Relaxed structures: P21/c Pt5Se4(001) on P4/mmm MnAl(201)

2 cells of Pt5Se4(001) on 3 of MnAl(201), with [110] along [1-1-2]; the film is strained by +3.8% and −0.2% in the plane and −1.7% along its normal. The learned potential PET-MAD placed the film on the substrate, for up to three pairs of terminations. DFT then relaxed up to 6 Å on each side of the interface, with the rest of the substrate held and the rest of the film rigid, and the same atoms of each slab alone.

The interface (27 Al, 27 Mn, 30 Pt and 24 Se atoms), relaxed in r2SCAN+rVV10:
108
Lattice="2.7903 7.5735 0 -8.371 0 0 0 0 40.32" pbc="T T F"
Al -6.976 1.311 7.088
Al -4.186 1.311 7.088
Al -1.395 1.311 7.088
Mn -5.581 3.461 7.737
Mn -2.79 3.461 7.737
Mn 0 3.461 7.737
Al -4.185 5.612 8.385
Al -1.395 5.612 8.385
Al 1.395 5.612 8.385
Mn -5.581 0.189 9.034
Mn -2.79 0.189 9.034
Mn 0 0.189 9.034
Al -6.976 2.339 9.682
Al -4.186 2.339 9.682
Al -1.395 2.339 9.682
Mn -5.581 4.489 10.331
Mn -2.79 4.489 10.331
Mn 0 4.489 10.331
Al -4.186 6.64 10.979
Al -1.395 6.64 10.979
Al 1.395 6.64 10.979
Mn -5.581 1.217 11.628
Mn -2.79 1.217 11.628
Mn 0 1.217 11.628
Al -6.976 3.367 12.277
Al -4.186 3.367 12.277
Al -1.395 3.367 12.277
Mn -5.574 5.5 12.908
Mn -2.788 5.515 12.92
Mn 0.005 5.511 12.917
Al -1.388 0.105 13.545
Al -6.963 0.119 13.563
Al -4.176 0.11 13.568
Mn 0.013 2.233 14.249
Mn -5.571 2.235 14.272
Mn -2.77 2.231 14.259
Al -4.166 4.367 14.863
Al -1.382 4.399 14.864
Al 1.401 4.378 14.874
Mn -5.548 6.52 15.398
Mn -2.774 6.574 15.486
Mn 0.009 6.582 15.471
Al -1.336 1.038 16.142
Al -4.182 1.116 16.212
Al -6.99 1.042 16.255
Mn -2.752 3.285 16.905
Mn -0.01 3.258 16.892
Mn -5.585 3.26 17.023
Al -4.149 5.506 17.317
Al 1.42 5.579 17.286
Al -1.37 5.544 17.354
Mn -2.697 0.269 18.234
Mn -5.521 0.162 18.356
Mn 0.032 0.818 18.72
Se -1.633 2.685 19.129
Pt -4.129 2.348 19.184
Pt 1.565 6.06 19.637
Se -4.353 5.982 19.713
Se -6.533 2.455 19.764
Se -0.901 6.052 19.877
Pt -6.677 0.434 21.249
Pt -3.909 0.427 21.308
Pt -3.992 4.089 21.288
Pt -1.12 0.394 21.43
Pt -1.153 4.132 21.359
Pt -6.754 4.176 21.486
Se -4.205 2.251 22.854
Se -0.789 2.264 22.87
Se -3.617 6.053 22.85
Se 1.315 6.066 22.941
Pt -6.672 2.203 23.218
Pt -1.151 6.044 23.221
Pt -2.541 2.217 24.864
Pt -5.332 6.003 24.864
Se -7.278 0.699 25.183
Se -1.698 4.486 25.183
Se -6.188 3.746 25.267
Se -0.607 7.533 25.267
Pt -0.697 1.589 26.698
Pt -4.408 2.868 26.723
Pt -3.488 5.376 26.698
Pt 1.173 6.655 26.723
Pt -5.33 0.361 26.751
Pt 0.25 4.147 26.751
Se -2.629 1.988 28.185
Se -5.419 5.775 28.185
Se -7.118 1.25 28.268
Se -1.537 5.036 28.268
Pt -6.272 3.516 28.585
Pt -0.691 7.303 28.585
Pt -2.084 3.516 30.234
Pt -4.874 7.303 30.234
Se -4.56 3.479 30.532
Se 0.386 3.481 30.543
Se -2.405 7.268 30.543
Se 1.021 7.266 30.532
Pt -4.806 1.546 32.081
Pt -7.677 1.605 32.13
Pt -2.071 1.648 32.057
Pt 0.775 5.333 32.081
Pt -4.861 5.435 32.057
Pt -2.096 5.392 32.13
Se -2.377 3.483 33.669
Se -5.167 7.27 33.669
Pt -4.835 3.481 33.754
Se 1.094 3.508 33.763
Se -1.696 7.294 33.763
Pt 0.745 7.268 33.754

The strained slab of P21/c Pt5Se4(001) alone (30 Pt and 24 Se atoms), relaxed in r2SCAN+rVV10:
54
Lattice="2.7903 7.5735 0 -8.371 0 0 0 0 28" pbc="T T F"
Pt -4.249 1.646 6.949
Se -1.804 1.615 6.917
Se -4.594 5.402 6.918
Pt 1.332 5.433 6.95
Se -6.707 1.673 7.022
Se -1.126 5.46 7.023
Pt -1.416 3.531 8.571
Pt -4.28 3.576 8.616
Pt -4.207 7.318 8.571
Pt 1.3 7.363 8.616
Pt -6.997 3.489 8.663
Pt -1.416 7.276 8.663
Se -4.535 1.64 10.183
Se -1.119 1.645 10.151
Se -3.909 5.431 10.15
Se 1.046 5.426 10.182
Pt -7.021 1.595 10.476
Pt -1.44 5.382 10.476
Pt -2.835 1.61 12.14
Pt -5.625 5.396 12.14
Se -7.572 0.092 12.458
Se -6.481 3.139 12.543
Se -1.991 3.879 12.458
Se -0.9 6.926 12.543
Pt -0.991 0.982 13.973
Pt -4.702 2.261 13.998
Pt -0.043 3.54 14.027
Pt -3.781 4.769 13.973
Pt 0.879 6.048 13.998
Pt -2.833 7.327 14.027
Se -7.411 0.642 15.543
Se -2.922 1.381 15.46
Se -1.831 4.429 15.543
Se -5.713 5.168 15.46
Pt -6.565 2.909 15.86
Pt -0.984 6.696 15.86
Pt -2.377 2.909 17.509
Pt -5.168 6.696 17.509
Se -4.853 2.872 17.807
Se 0.092 2.874 17.818
Se -2.698 6.661 17.818
Se 0.728 6.659 17.807
Pt -2.364 1.041 19.332
Pt -5.155 4.828 19.332
Pt -5.099 0.939 19.356
Pt -7.97 0.998 19.406
Pt 0.481 4.726 19.356
Pt -2.39 4.785 19.406
Se -2.67 2.876 20.944
Se -5.46 6.663 20.944
Pt -5.129 2.874 21.029
Se 0.801 2.901 21.038
Se -1.989 6.687 21.038
Pt 0.452 6.661 21.029

The interface (27 Al, 27 Mn, 30 Pt and 24 Se atoms), relaxed in r2SCAN+rVV10:
108
Lattice="2.7903 7.5735 0 -8.371 0 0 0 0 40.32" pbc="T T F"
Mn -5.581 6.734 6.873
Mn -2.79 6.734 6.873
Mn 0 6.734 6.873
Al -6.976 1.311 7.521
Al -4.186 1.311 7.521
Al -1.395 1.311 7.521
Mn -5.581 3.461 8.17
Mn -2.79 3.461 8.17
Mn 0 3.461 8.17
Al -4.185 5.612 8.818
Al -1.395 5.612 8.818
Al 1.395 5.612 8.818
Mn -5.581 0.189 9.467
Mn -2.79 0.189 9.467
Mn 0 0.189 9.467
Al -6.976 2.339 10.115
Al -4.186 2.339 10.115
Al -1.395 2.339 10.115
Mn -5.581 4.489 10.764
Mn -2.79 4.489 10.764
Mn 0 4.489 10.764
Al -4.186 6.64 11.412
Al -1.395 6.64 11.412
Al 1.395 6.64 11.412
Mn -5.581 1.217 12.061
Mn -2.79 1.217 12.061
Mn 0 1.217 12.061
Al -4.175 3.334 12.742
Al -6.98 3.331 12.751
Al -1.388 3.333 12.755
Mn -5.576 5.497 13.338
Mn -2.782 5.508 13.341
Mn 0.005 5.508 13.334
Al -6.967 0.108 13.984
Al -4.192 0.113 13.973
Al -1.376 0.109 13.988
Mn -5.58 2.212 14.732
Mn -2.765 2.186 14.75
Mn 0.006 2.185 14.838
Al -4.167 4.386 15.277
Al -1.385 4.402 15.297
Al 1.39 4.4 15.304
Mn -0.006 6.559 15.81
Mn -5.547 6.531 15.851
Mn -2.784 6.546 15.87
Al -4.194 1.034 16.694
Al -6.938 0.99 16.779
Al -1.385 0.943 16.877
Mn -5.584 3.318 17.245
Mn -2.759 3.285 17.241
Mn 0.002 3.373 17.422
Al -4.15 5.685 17.819
Al 1.371 5.74 17.789
Al -1.369 5.834 17.792
Pt -1.36 0.075 19.369
Pt -4.159 3.754 19.427
Se -7.276 0.054 19.557
Se -1.656 3.677 19.583
Se -3.816 0.066 19.736
Se -6.627 3.706 19.695
Pt 1.494 5.638 21.238
Pt -6.847 1.85 21.309
Pt -1.352 1.85 21.327
Pt -4.136 5.702 21.286
Pt -1.253 5.688 21.264
Pt -4.089 1.92 21.374
Se -4.369 3.819 22.826
Se -0.957 3.779 22.829
Se 1.226 7.503 22.809
Se -3.721 7.546 22.862
Pt -6.854 3.765 23.139
Pt -1.236 7.512 23.163
Pt -2.676 3.738 24.818
Pt -5.466 7.525 24.818
Se -7.413 2.22 25.136
Se -1.833 6.007 25.136
Se -3.532 1.481 25.221
Se -6.323 5.268 25.221
Pt -1.753 0.603 26.676
Pt -5.465 1.882 26.704
Pt -0.832 3.11 26.651
Pt -4.543 4.389 26.676
Pt 0.116 5.669 26.704
Pt -3.622 6.897 26.651
Se -2.764 3.509 28.138
Se -5.554 7.296 28.138
Se -7.253 2.771 28.221
Se -1.672 6.558 28.221
Pt -3.616 1.251 28.538
Pt -6.407 5.037 28.538
Pt -7.799 1.251 30.187
Pt -2.219 5.037 30.187
Se -5.33 1.216 30.496
Se -1.904 1.213 30.485
Se -4.694 5 30.485
Se 0.251 5.002 30.496
Pt -4.941 3.068 32.034
Pt -2.206 3.169 32.01
Pt 0.64 6.854 32.034
Pt -4.996 6.956 32.01
Pt 0.559 3.126 32.084
Pt -2.231 6.913 32.084
Se 0.279 1.218 33.622
Se -2.512 5.005 33.622
Se -4.621 1.242 33.716
Pt -2.18 1.216 33.707
Pt -4.97 5.002 33.707
Se 0.959 5.029 33.716
